Relaxed crystal structures

Na2UF6 (Immm), relaxed in r2SCAN:
{"group": "Immm", "cell": {"a": 4.043, "b": 5.512, "c": 11.171}, "sites": [["Na", "4i", 0, 0, 0.3305], ["U", "2a", 0, 0, 0], ["F", "4h", 0, 0.2711, 0.5], ["F", "8l", 0, 0.2467, 0.1551]]}

Ni2PdF6 (P42/mnm), relaxed in r2SCAN:
{"group": "P4_2/mnm", "cell": {"a": 4.78, "c": 9.448}, "sites": [["Pd", "2a", 0, 0, 0], ["Ni", "4e", 0, 0, 0.3326], ["F", "4f", 0.317, 0.317, 0], ["F", "8j", 0.2953, 0.2953, 0.3223]]}

Ni2CoF6 (P42/mnm), relaxed in r2SCAN:
{"group": "P4_2/mnm", "cell": {"a": 4.648, "c": 9.349}, "sites": [["Co", "2a", 0, 0, 0], ["Ni", "4e", 0, 0, 0.3332], ["F", "4f", 0.3053, 0.3053, 0], ["F", "8j", 0.3031, 0.3031, 0.3309]]}

ZnNi2F6 (P42/mnm), relaxed in r2SCAN:
{"group": "P4_2/mnm", "cell": {"a": 4.664, "c": 9.269}, "sites": [["Zn", "2a", 0, 0, 0], ["Ni", "4e", 0, 0, 0.333], ["F", "4f", 0.3055, 0.3055, 0], ["F", "8j", 0.3023, 0.3023, 0.3313]]}

CuNi2F6 (P42/mnm), relaxed in r2SCAN:
{"group": "P4_2/mnm", "cell": {"a": 4.594, "c": 9.408}, "sites": [["Cu", "2a", 0, 0, 0], ["Ni", "4e", 0, 0, 0.3329], ["F", "4f", 0.2971, 0.2971, 0], ["F", "8j", 0.3012, 0.3012, 0.3284]]}

BeNi2F6 (P42/mnm), relaxed in r2SCAN:
{"group": "P4_2/mnm", "cell": {"a": 4.487, "c": 8.704}, "sites": [["Be", "2a", 0, 0, 0], ["Ni", "4e", 0, 0, 0.3342], ["F", "4f", 0.2813, 0.2813, 0], ["F", "8j", 0.313, 0.313, 0.35]]}
